Hexagonal BaAl2Ga2O7 from first principles

BaAl2Ga2O7 was derived from BaGa4O7 (P63/m; itself a constructed crystal) by replacing 50% of the Ga by Al in an ordered pattern.

HSE06: hybrid DFT (our DFT code), gave the structure
r2SCAN: meta-GGA DFT (our DFT code), relaxed for itself
MACE-MPA-0: machine-learned potential, relaxed for itself

Computing times, on virtual CPUs of a shared AMD EPYC server
Method | k-points | One run
HSE06 (our DFT code) | 5×5×2 | 40 s on 4 CPUs
r2SCAN (our DFT code) | 5×5×2 | 48 s on 1 CPU
TPSS (VASP) | 5×5×2 | not given
r2SCAN-L (VASP) | 5×5×2 | not given
HISS (our DFT code) | 4×4×2 | 68 s on 2 CPUs
MACE-MPA-0 | n/a | under 1 s on 1 CPU
One run is the wall time to compute the 24-atom cell from scratch, at fixed geometry with those k-points, plus any analysis of its bands, orbitals and charges, which differs between methods. Semilocal runs correct the energies, forces and stresses of HISS (our DFT code) for a coarse k-mesh, and a single run's time leaves them out.

The crystal is hexagonal (P63/m). Its primitive cell in extended XYZ format, in Å:
24
Lattice="5.0139 0 0 -2.507 4.3422 0 0 0 13.4518" pbc="T T T"
O 0 0 3.363
O 0 0 10.089
O -0.823 1.492 1.106
O 3.33 2.85 12.345
O 3.31 0.033 7.832
O -0.803 4.309 5.62
O 1.627 2.883 1.106
O 0.88 1.459 12.345
O 3.33 2.85 7.832
O -0.823 1.492 5.62
O -0.803 4.309 1.106
O 3.31 0.033 12.345
O 0.88 1.459 7.832
O 1.627 2.883 5.62
Al 0 0 1.594
Al 0 0 11.858
Al 0 0 8.32
Al 0 0 5.132
Ga 0 2.895 6.827
Ga 2.507 1.447 6.625
Ga 2.507 1.447 0.101
Ga 0 2.895 13.351
Ba 0 2.895 3.363
Ba 2.507 1.447 10.089

Band gap (eV): HSE06 gives 5.79, r2SCAN gives 4.71
Formation energy (eV/atom): HSE06 gives −2.650, r2SCAN gives −2.800, MACE-MPA-0 gives −2.683
Volume per atom (Å³): HSE06 gives 12.20, r2SCAN gives 12.23, MACE-MPA-0 gives 12.73
Bulk modulus (GPa): HSE06 gives 160, r2SCAN gives 160, MACE-MPA-0 gives 139

In HSE06 the gap is nearly direct.

At 0 K, PBEsol in our DFT code finds no imaginary vibration at the zone centre. Its HSE06 energy of mixing from BaGa4O7 and BaAl4O7 in the P63/m structure is +19 meV/atom.